Relaxed structures: Pm-3m TiRu(110) on P42/mnm Ti2N(110)

5 cells of TiRu(110) on 3 of Ti2N(110), with [001] along [001]; the film is strained by −1.3% and −3.4% in the plane and +2.2% along its normal. The learned potential PET-MAD placed the film on the substrate, for up to three pairs of terminations. DFT then relaxed up to 6 Å on each side of the interface, with the rest of the substrate held and the rest of the film rigid, and the same atoms of each slab alone.

The interface (24 N, 30 Ru and 78 Ti atoms), relaxed in r2SCAN+rVV10:
132
Lattice="3.0236 0 0 0 20.9298 0 0 0 40.32" pbc="T T F"
N 3.022 6.972 7.428
N 3.022 13.948 7.428
N 3.022 20.925 7.428
Ti 1.511 1.412 7.646
N 1.51 3.483 7.63
Ti 1.512 5.556 7.646
Ti 1.511 8.388 7.646
N 1.51 10.46 7.63
Ti 1.512 12.533 7.646
Ti 1.511 15.365 7.646
N 1.51 17.436 7.63
Ti 1.512 19.509 7.646
Ti 0 3.485 8.897
Ti 0 10.462 8.897
Ti 0 17.439 8.897
Ti 0 6.972 9.588
Ti 0 13.949 9.588
Ti 0 20.926 9.588
Ti 1.512 2.065 11.002
N 3.023 3.486 10.979
Ti 1.511 4.904 11.004
N 1.512 6.972 11.01
Ti 1.512 9.042 11.002
N 3.023 10.463 10.979
Ti 1.511 11.881 11.004
N 1.512 13.948 11.01
Ti 1.512 16.018 11.002
N 3.023 17.439 10.979
Ti 1.511 18.857 11.004
N 1.512 20.925 11.01
Ti 0 0 12.398
Ti 0 6.977 12.398
Ti 0 13.953 12.398
Ti 0 3.488 13.048
Ti 0 10.465 13.048
Ti 0 17.442 13.048
N 0 0 14.467
Ti 1.512 1.419 14.467
N 1.512 3.488 14.467
Ti 1.512 5.558 14.467
N 0 6.977 14.467
Ti 1.512 8.396 14.467
N 1.512 10.465 14.467
Ti 1.512 12.534 14.467
N 0 13.953 14.467
Ti 1.512 15.372 14.467
N 1.512 17.442 14.467
Ti 1.512 19.511 14.467
Ti 0.006 3.489 15.861
Ti 0.006 10.389 15.864
Ti 0.006 17.516 15.864
Ti 3.019 13.954 16.443
Ti 0.016 7.076 16.604
Ti 0.016 20.83 16.603
Ti 1.524 11.928 17.676
Ti 1.524 15.978 17.676
Ti 1.535 2.043 17.926
N 0.024 3.487 17.872
Ti 1.535 4.931 17.931
N 0.019 10.546 17.927
N 1.492 13.953 17.857
N 0.019 17.361 17.927
N 1.537 7.031 18.084
Ti 1.536 9.156 18.13
Ti 1.536 18.751 18.125
N 1.537 20.874 18.082
Ti 2.984 13.954 19.227
Ti 0.033 7.089 19.491
Ti 0.034 20.818 19.49
Ti 0.055 3.477 19.927
Ti 0.075 11.321 19.874
Ti 0.075 16.585 19.873
Ti 0.139 1.409 21.843
Ti 0.138 5.557 21.838
Ru 1.636 7.571 21.812
Ti 0.14 9.567 21.779
Ti 0.138 18.33 21.783
Ru 1.636 20.326 21.812
Ru 1.638 11.812 21.895
Ru 1.637 16.084 21.894
Ru 1.632 3.483 21.982
Ti 0.129 13.948 21.969
Ru 1.655 9.723 24.042
Ru 1.654 18.173 24.043
Ru 1.655 1.383 24.092
Ti 0.144 3.484 24.112
Ru 1.655 5.584 24.09
Ti 0.145 7.653 24.062
Ti 0.144 11.803 24.051
Ru 1.655 13.948 24.079
Ti 0.144 16.092 24.051
Ti 0.145 20.243 24.063
Ti 0.15 1.383 26.281
Ru 1.66 3.483 26.288
Ti 0.149 5.583 26.28
Ru 1.661 7.672 26.27
Ti 0.149 9.757 26.266
Ru 1.66 11.848 26.262
Ti 0.15 13.948 26.265
Ru 1.66 16.048 26.262
Ti 0.149 18.139 26.266
Ru 1.661 20.224 26.27
Ru 1.663 1.39 28.458
Ti 0.149 3.483 28.482
Ru 1.663 5.576 28.458
Ti 0.149 7.669 28.482
Ru 1.663 9.762 28.458
Ti 0.149 11.855 28.482
Ru 1.663 13.948 28.458
Ti 0.149 16.041 28.482
Ru 1.663 18.134 28.458
Ti 0.149 20.227 28.482
Ti 0.154 1.39 30.726
Ru 1.664 3.483 30.661
Ti 0.154 5.576 30.726
Ru 1.664 7.668 30.661
Ti 0.154 9.762 30.726
Ru 1.664 11.854 30.661
Ti 0.154 13.948 30.726
Ru 1.664 16.04 30.661
Ti 0.154 18.134 30.726
Ru 1.664 20.226 30.661
Ru 1.67 1.388 32.747
Ru 1.67 5.574 32.747
Ru 1.67 9.76 32.747
Ru 1.67 13.946 32.747
Ru 1.67 18.132 32.747
Ti 0.156 3.485 32.925
Ti 0.156 7.671 32.925
Ti 0.156 11.857 32.925
Ti 0.156 16.043 32.925
Ti 0.156 20.229 32.925

The strained slab of Pm-3m TiRu(110) alone (30 Ru and 30 Ti atoms), relaxed in r2SCAN+rVV10:
60
Lattice="3.0236 0 0 0 20.9298 0 0 0 25.6" pbc="T T F"
Ti 0.21 1.39 7.228
Ti 0.21 5.576 7.228
Ti 0.21 9.762 7.228
Ti 0.21 13.948 7.228
Ti 0.21 18.134 7.228
Ru 1.722 3.483 7.426
Ru 1.722 7.669 7.426
Ru 1.722 11.855 7.426
Ru 1.722 16.041 7.426
Ru 1.722 20.227 7.426
Ru 1.721 1.39 9.511
Ti 0.209 3.483 9.46
Ru 1.721 5.576 9.511
Ti 0.209 7.669 9.46
Ru 1.721 9.762 9.511
Ti 0.209 11.855 9.46
Ru 1.721 13.948 9.511
Ti 0.209 16.041 9.46
Ru 1.721 18.134 9.511
Ti 0.209 20.227 9.46
Ti 0.209 1.39 11.687
Ru 1.721 3.483 11.701
Ti 0.209 5.576 11.687
Ru 1.721 7.669 11.701
Ti 0.209 9.762 11.687
Ru 1.721 11.855 11.701
Ti 0.209 13.948 11.687
Ru 1.721 16.041 11.701
Ti 0.209 18.134 11.687
Ru 1.721 20.227 11.701
Ru 1.721 1.39 13.88
Ti 0.207 3.483 13.904
Ru 1.721 5.576 13.88
Ti 0.207 7.669 13.904
Ru 1.721 9.762 13.88
Ti 0.207 11.855 13.904
Ru 1.721 13.948 13.88
Ti 0.207 16.041 13.904
Ru 1.721 18.134 13.88
Ti 0.207 20.227 13.904
Ti 0.213 1.39 16.148
Ru 1.722 3.482 16.083
Ti 0.213 5.576 16.148
Ru 1.722 7.668 16.083
Ti 0.213 9.762 16.148
Ru 1.722 11.854 16.083
Ti 0.213 13.948 16.148
Ru 1.722 16.04 16.083
Ti 0.213 18.134 16.148
Ru 1.722 20.226 16.083
Ru 1.728 1.388 18.169
Ru 1.728 5.574 18.169
Ru 1.728 9.76 18.169
Ru 1.728 13.946 18.169
Ru 1.728 18.132 18.169
Ti 0.214 3.485 18.348
Ti 0.214 7.67 18.348
Ti 0.214 11.856 18.348
Ti 0.214 16.042 18.348
Ti 0.214 20.228 18.348

The interface (24 N, 30 Ru and 78 Ti atoms), relaxed in r2SCAN+rVV10:
132
Lattice="3.0236 0 0 0 20.9298 0 0 0 40.32" pbc="T T F"
Ti 0 6.96 7.226
Ti 0 13.937 7.226
Ti 0 20.914 7.226
N 0 3.478 8.5
N 1.512 6.969 8.516
N 0 10.454 8.5
N 1.512 13.946 8.516
N 0 17.431 8.5
N 1.512 20.923 8.516
Ti 1.512 2.092 8.594
Ti 1.513 4.868 8.597
Ti 1.512 9.069 8.594
Ti 1.513 11.845 8.597
Ti 1.512 16.046 8.594
Ti 1.513 18.822 8.597
Ti 0 6.971 9.956
Ti 0 13.948 9.956
Ti 0 20.924 9.956
Ti 3.023 3.485 10.627
Ti 3.023 10.462 10.627
Ti 3.023 17.438 10.627
Ti 1.512 1.412 12.025
N 1.512 3.483 12.034
Ti 1.512 5.558 12.025
N 0 6.974 12.021
Ti 1.512 8.388 12.025
N 1.512 10.46 12.034
Ti 1.512 12.534 12.025
N 0 13.951 12.021
Ti 1.512 15.365 12.025
N 1.512 17.437 12.034
Ti 1.512 19.511 12.025
N 0 20.927 12.021
Ti 0 3.488 13.432
Ti 0 10.465 13.432
Ti 0 17.442 13.432
Ti 0 0 14.083
Ti 0 6.977 14.083
Ti 0 13.953 14.083
Ti 1.512 4.92 15.431
Ti 1.512 9.033 15.43
Ti 1.512 2.068 15.535
N 0 3.486 15.469
N 1.512 6.976 15.54
N 0 10.467 15.469
Ti 1.512 11.884 15.536
N 1.511 13.968 15.512
Ti 1.511 16.032 15.474
N 3.022 17.441 15.496
Ti 1.511 18.851 15.475
N 1.511 20.914 15.512
Ti 0.001 6.977 16.935
Ti 3.023 14.005 16.945
Ti 3.023 20.879 16.945
Ti 0.001 3.598 17.501
Ti 0.001 10.348 17.502
Ti 3.019 17.439 17.579
Ti 1.512 1.443 18.839
Ti 1.512 12.507 18.837
N 1.513 3.565 18.881
N 1.513 10.384 18.881
N 1.504 17.439 18.919
N 0.002 6.975 18.989
N 3.022 0.073 19.122
N 3.022 13.876 19.122
Ti 1.507 15.255 19.215
Ti 1.508 19.624 19.213
Ti 1.513 5.618 19.356
Ti 1.513 8.331 19.361
Ti 0.002 3.269 20.212
Ti 0.002 10.681 20.211
Ti 3.01 17.441 20.254
Ti 0.003 0.453 21.439
Ti 0.003 13.496 21.44
Ru 1.53 15.47 21.998
Ru 1.53 19.408 21.999
Ru 1.516 2.714 22.138
Ti 0.006 5.019 22.107
Ru 1.518 6.975 22.114
Ti 0.006 8.931 22.108
Ru 1.516 11.235 22.138
Ti 0.05 17.44 22.57
Ru 1.521 0.658 24.181
Ti 0.007 2.72 24.21
Ti 0.007 11.229 24.21
Ru 1.521 13.291 24.181
Ru 1.519 4.847 24.308
Ti 0.008 6.974 24.311
Ru 1.519 9.102 24.308
Ti 0.011 15.218 24.269
Ti 0.011 19.661 24.27
Ru 1.535 17.439 24.479
Ti 0.01 0.704 26.469
Ru 1.521 2.766 26.467
Ti 0.009 4.858 26.471
Ru 1.52 6.974 26.487
Ti 0.009 9.091 26.472
Ru 1.521 11.182 26.467
Ti 0.01 13.245 26.469
Ru 1.524 15.325 26.505
Ti 0.014 17.439 26.533
Ru 1.524 19.554 26.505
Ru 1.523 0.695 28.675
Ti 0.008 2.788 28.698
Ru 1.523 4.881 28.675
Ti 0.008 6.974 28.698
Ru 1.523 9.067 28.675
Ti 0.008 11.16 28.698
Ru 1.523 13.253 28.675
Ti 0.008 15.346 28.698
Ru 1.523 17.439 28.675
Ti 0.008 19.532 28.698
Ti 0.014 0.695 30.943
Ru 1.523 2.788 30.878
Ti 0.014 4.881 30.943
Ru 1.523 6.974 30.878
Ti 0.014 9.067 30.943
Ru 1.523 11.16 30.878
Ti 0.014 13.253 30.943
Ru 1.523 15.346 30.878
Ti 0.014 17.439 30.943
Ru 1.523 19.532 30.878
Ru 1.529 0.693 32.963
Ru 1.529 4.879 32.963
Ru 1.529 9.065 32.963
Ru 1.529 13.251 32.963
Ru 1.529 17.437 32.963
Ti 0.016 2.79 33.142
Ti 0.016 6.976 33.142
Ti 0.016 11.162 33.142
Ti 0.016 15.348 33.142
Ti 0.016 19.534 33.142

The interface (24 N, 30 Ru and 78 Ti atoms), relaxed in r2SCAN+rVV10:
132
Lattice="3.0236 0 0 0 20.9298 0 0 0 40.32" pbc="T T F"
Ti 3.019 3.486 7.368
Ti 3.019 10.463 7.368
Ti 3.019 17.44 7.368
Ti 3.023 6.971 7.885
Ti 3.023 13.948 7.885
Ti 3.023 20.924 7.885
N 1.511 6.974 9.196
N 1.511 13.95 9.196
N 1.511 20.927 9.196
Ti 1.512 2.069 9.325
Ti 1.511 4.905 9.331
Ti 1.512 9.046 9.325
Ti 1.511 11.881 9.331
Ti 1.512 16.023 9.325
Ti 1.511 18.858 9.331
N 3.023 3.488 9.353
N 3.023 10.464 9.353
N 3.023 17.441 9.353
Ti 3.023 0.002 10.686
Ti 3.023 6.979 10.686
Ti 3.023 13.956 10.686
Ti 3.023 3.489 11.374
Ti 3.023 10.465 11.374
Ti 3.023 17.442 11.374
N 0 0 12.759
Ti 1.512 1.419 12.759
N 1.512 3.488 12.759
Ti 1.512 5.558 12.759
N 0 6.977 12.759
Ti 1.512 8.396 12.759
N 1.512 10.465 12.759
Ti 1.512 12.534 12.759
N 0 13.953 12.759
Ti 1.512 15.372 12.759
N 1.512 17.442 12.759
Ti 1.512 19.511 12.759
Ti 0 3.488 14.178
Ti 0 10.465 14.178
Ti 0 17.442 14.178
Ti 0 0 14.828
Ti 0 6.977 14.828
Ti 0 13.953 14.828
N 1.512 0.001 16.242
Ti 1.512 4.911 16.227
N 1.512 6.973 16.221
Ti 1.512 9.045 16.21
N 0 10.459 16.183
Ti 1.512 11.882 16.178
N 1.512 13.954 16.222
Ti 1.512 2.097 16.28
N 0 3.503 16.275
Ti 1.512 16.029 16.312
N 0 17.43 16.33
Ti 1.512 18.827 16.37
Ti 0 7.008 17.61
Ti 0 13.86 17.604
Ti 0 0.038 17.651
Ti 0 10.503 18.207
Ti 0 3.629 18.4
Ti 0 17.316 18.498
Ti 1.512 8.534 19.506
N 1.512 10.482 19.571
Ti 1.512 12.441 19.616
N 0 0.002 19.729
Ti 1.512 1.475 19.738
N 1.512 3.629 19.742
N 0 7.236 19.678
N 0 13.725 19.691
Ti 1.512 15.208 19.687
Ti 1.512 19.507 19.659
Ti 1.512 5.764 19.788
N 1.512 17.373 20.01
Ti 0 3.783 21.349
Ti 0 16.767 21.547
Ru 1.512 10.261 21.755
Ti 0 20.819 21.832
Ti 0 7.932 21.856
Ti 3.023 12.447 21.999
Ru 1.512 18.741 22.038
Ru 1.511 14.553 22.079
Ru 1.512 1.884 22.199
Ru 1.512 5.918 22.216
Ti 0 10.21 24.001
Ru 1.512 8.155 24.127
Ru 1.511 12.337 24.125
Ti 3.023 14.524 24.138
Ru 1.512 16.568 24.134
Ti 0 18.624 24.128
Ti 0 1.91 24.22
Ti 0 5.995 24.213
Ru 1.512 20.71 24.211
Ru 1.512 3.949 24.256
Ti 0 8.186 26.329
Ru 1.512 10.258 26.321
Ti 0 12.328 26.318
Ru 1.511 14.435 26.349
Ti 0 16.542 26.339
Ru 1.512 1.865 26.411
Ti 0 3.97 26.378
Ru 1.512 6.089 26.392
Ru 1.512 18.617 26.372
Ti 0 20.704 26.353
Ru 1.513 3.974 28.547
Ru 1.513 8.159 28.547
Ru 1.513 12.345 28.547
Ru 1.513 16.532 28.547
Ru 1.513 20.717 28.547
Ti 3.022 1.881 28.571
Ti 3.022 6.066 28.571
Ti 3.022 10.252 28.571
Ti 3.022 14.438 28.571
Ti 3.022 18.624 28.571
Ru 1.513 1.88 30.751
Ti 0.004 3.974 30.816
Ru 1.513 6.066 30.751
Ti 0.004 8.16 30.816
Ru 1.513 10.252 30.751
Ti 0.004 12.346 30.816
Ru 1.513 14.438 30.751
Ti 0.004 16.532 30.816
Ru 1.513 18.624 30.751
Ti 0.004 20.718 30.816
Ru 1.519 3.972 32.836
Ru 1.519 8.158 32.836
Ru 1.519 12.344 32.836
Ru 1.519 16.529 32.836
Ru 1.519 20.715 32.836
Ti 0.006 1.882 33.015
Ti 0.006 6.068 33.015
Ti 0.006 10.254 33.015
Ti 0.006 14.44 33.015
Ti 0.006 18.626 33.015

The slab of P42/mnm Ti2N(110) alone (24 N and 48 Ti atoms), relaxed in r2SCAN+rVV10:
72
Lattice="3.0236 0 0 0 20.9298 0 0 0 25.6" pbc="T T F"
Ti 3.019 3.486 6.582
Ti 3.019 10.463 6.582
Ti 3.019 17.44 6.582
Ti 3.023 6.971 7.099
Ti 3.023 13.948 7.099
Ti 3.023 20.924 7.099
N 1.511 6.974 8.41
N 1.511 13.95 8.41
N 1.511 20.927 8.41
Ti 1.512 2.069 8.539
Ti 1.511 4.905 8.545
Ti 1.512 9.046 8.539
Ti 1.511 11.881 8.545
Ti 1.512 16.023 8.539
Ti 1.511 18.858 8.545
N 3.023 3.488 8.567
N 3.023 10.464 8.567
N 3.023 17.441 8.567
Ti 3.023 0.002 9.9
Ti 3.023 6.979 9.9
Ti 3.023 13.956 9.9
Ti 3.023 3.489 10.588
Ti 3.023 10.465 10.588
Ti 3.023 17.442 10.588
N 0 0 11.973
Ti 1.512 1.419 11.973
N 1.512 3.488 11.973
Ti 1.512 5.558 11.973
N 0 6.977 11.973
Ti 1.512 8.396 11.973
N 1.512 10.465 11.973
Ti 1.512 12.534 11.973
N 0 13.953 11.973
Ti 1.512 15.372 11.973
N 1.512 17.442 11.973
Ti 1.512 19.511 11.973
Ti 0 3.488 13.392
Ti 0 10.465 13.392
Ti 0 17.442 13.392
Ti 0 0 14.042
Ti 0 6.977 14.042
Ti 0 13.953 14.042
N 1.512 0 15.451
Ti 1.512 2.07 15.454
N 0 3.489 15.459
Ti 1.512 4.907 15.454
N 1.512 6.977 15.451
Ti 1.512 9.046 15.455
N 0 10.465 15.459
Ti 1.512 11.884 15.454
N 1.512 13.953 15.451
Ti 1.512 16.023 15.455
N 0 17.442 15.459
Ti 1.512 18.86 15.454
Ti 0 0.001 16.879
Ti 0 6.976 16.878
Ti 0 13.953 16.879
Ti 0 3.489 17.565
Ti 0 10.466 17.565
Ti 0 17.442 17.565
Ti 1.512 1.421 18.83
N 1.512 3.489 18.847
Ti 1.512 5.558 18.83
Ti 1.512 8.398 18.83
N 1.512 10.466 18.848
Ti 1.512 12.534 18.83
Ti 1.512 15.374 18.83
N 1.512 17.442 18.847
Ti 1.512 19.511 18.83
N 0 0.001 19.06
N 0 6.978 19.06
N 0.001 13.954 19.06
